Relaxed structures: Fm-3m Ag(111) on R-3 ZnGeO3(0001)

3 cells of Ag(111) on 1 of ZnGeO3(0001), with [1-21] along [1-210]; the film is strained by −0.7% and −0.7% in the plane and +0.7% along its normal. The learned potential PET-MAD placed the film on the substrate, for up to three pairs of terminations. DFT then relaxed up to 6 Å on each side of the interface, with the rest of the substrate held and the rest of the film rigid, and the same atoms of each slab alone.

The interface (15 Ag, 8 Ge, 24 O and 8 Zn atoms), relaxed in r2SCAN+rVV10:
55
Lattice="4.9655 0 0 -2.4827 4.3002 0 0 0 43.2" pbc="T T F"
Zn -2.481 4.299 7.464
O 1.858 0.025 7.741
O 4.014 1.595 7.74
O 1.577 2.681 7.743
Ge -0.001 2.866 8.7
Ge 2.482 1.433 8.858
O 0.867 1.595 9.85
O -1.532 2.75 9.852
O 0.666 4.253 9.852
Zn -2.482 4.299 10.672
Zn 0 2.867 11.566
O 1.509 0.121 12.353
O 4.107 1.246 12.353
O 1.833 2.933 12.353
Ge 2.483 1.433 13.262
Ge 0 0 13.559
O 3.342 0.187 14.467
O 0.974 1.313 14.467
O 3.132 2.8 14.467
Zn 0 2.867 15.244
Zn 2.483 1.433 16.172
O -0.65 1.5 16.949
O 1.509 2.988 16.949
O -0.859 4.113 16.949
Ge 0 0 17.858
Ge 0 2.867 18.155
O 0.65 1.367 19.063
O -1.624 3.054 19.063
O 0.974 4.179 19.063
Zn 2.483 1.433 19.822
Zn 2.481 4.299 20.775
O 1.829 0.047 21.555
O 4.01 1.563 21.552
O 1.606 2.69 21.554
Ge -0.001 2.868 22.541
Ge 2.483 1.434 22.695
O 0.9 1.608 23.655
O -1.54 2.717 23.657
O 0.638 4.276 23.657
Zn 4.964 0 24.234
Ag 3.314 0.018 26.371
Ag 0.843 1.459 26.362
Ag -1.639 2.879 26.369
Ag 1.66 0.001 28.71
Ag -0.828 1.438 28.71
Ag 1.655 2.864 28.711
Ag 2.478 1.424 31.07
Ag -0.005 2.857 31.07
Ag 2.478 4.291 31.07
Ag 0.82 1.427 33.434
Ag 3.303 2.861 33.434
Ag 0.82 4.294 33.434
Ag 4.133 1.425 35.809
Ag 1.65 2.859 35.809
Ag -0.832 4.292 35.809

The slab of R-3 ZnGeO3(0001) alone (8 Ge, 24 O and 8 Zn atoms), relaxed in r2SCAN+rVV10:
40
Lattice="4.9655 0 0 -2.4827 4.3002 0 0 0 30.24" pbc="T T F"
Zn -2.481 4.299 6.874
O 1.858 0.025 7.151
O 4.014 1.595 7.15
O 1.577 2.681 7.154
Ge -0.001 2.866 8.11
Ge 2.482 1.433 8.268
O 0.867 1.595 9.26
O -1.532 2.75 9.262
O 0.666 4.253 9.262
Zn -2.482 4.299 10.082
Zn 0 2.867 10.976
O 1.509 0.121 11.764
O 4.107 1.246 11.764
O 1.833 2.933 11.764
Ge 2.483 1.433 12.672
Ge 0 0 12.969
O 3.342 0.187 13.878
O 0.974 1.313 13.878
O 3.132 2.8 13.878
Zn 0 2.867 14.655
Zn 2.483 1.433 15.582
O -0.65 1.5 16.359
O 1.509 2.988 16.359
O -0.859 4.113 16.359
Ge 0 0 17.268
Ge 0 2.867 17.565
O 0.65 1.367 18.473
O -1.624 3.054 18.473
O 0.974 4.179 18.473
Zn 2.483 1.433 19.261
Zn 4.965 0 20.155
O 1.816 0.047 20.977
O 4.013 1.549 20.977
O 1.613 2.703 20.978
Ge -0.002 2.866 21.971
Ge 2.48 1.433 22.13
O 0.902 1.62 23.086
O -1.535 2.705 23.087
O 0.623 4.275 23.087
Zn 2.481 4.299 23.366

The strained slab of Fm-3m Ag(111) alone (15 Ag atoms), relaxed in r2SCAN+rVV10:
15
Lattice="4.9655 0 0 -2.4827 4.3002 0 0 0 23.04" pbc="T T F"
Ag 0.843 1.427 6.78
Ag -1.639 2.86 6.781
Ag 0.843 4.292 6.779
Ag -0.814 1.426 9.159
Ag 1.669 2.858 9.162
Ag -0.81 4.292 9.161
Ag 2.484 1.432 11.521
Ag 0.001 2.866 11.521
Ag -2.481 4.299 11.521
Ag 3.309 0.002 13.885
Ag 0.826 1.435 13.885
Ag -1.656 2.869 13.885
Ag 1.656 0 16.261
Ag -0.826 1.433 16.261
Ag 1.656 2.867 16.261
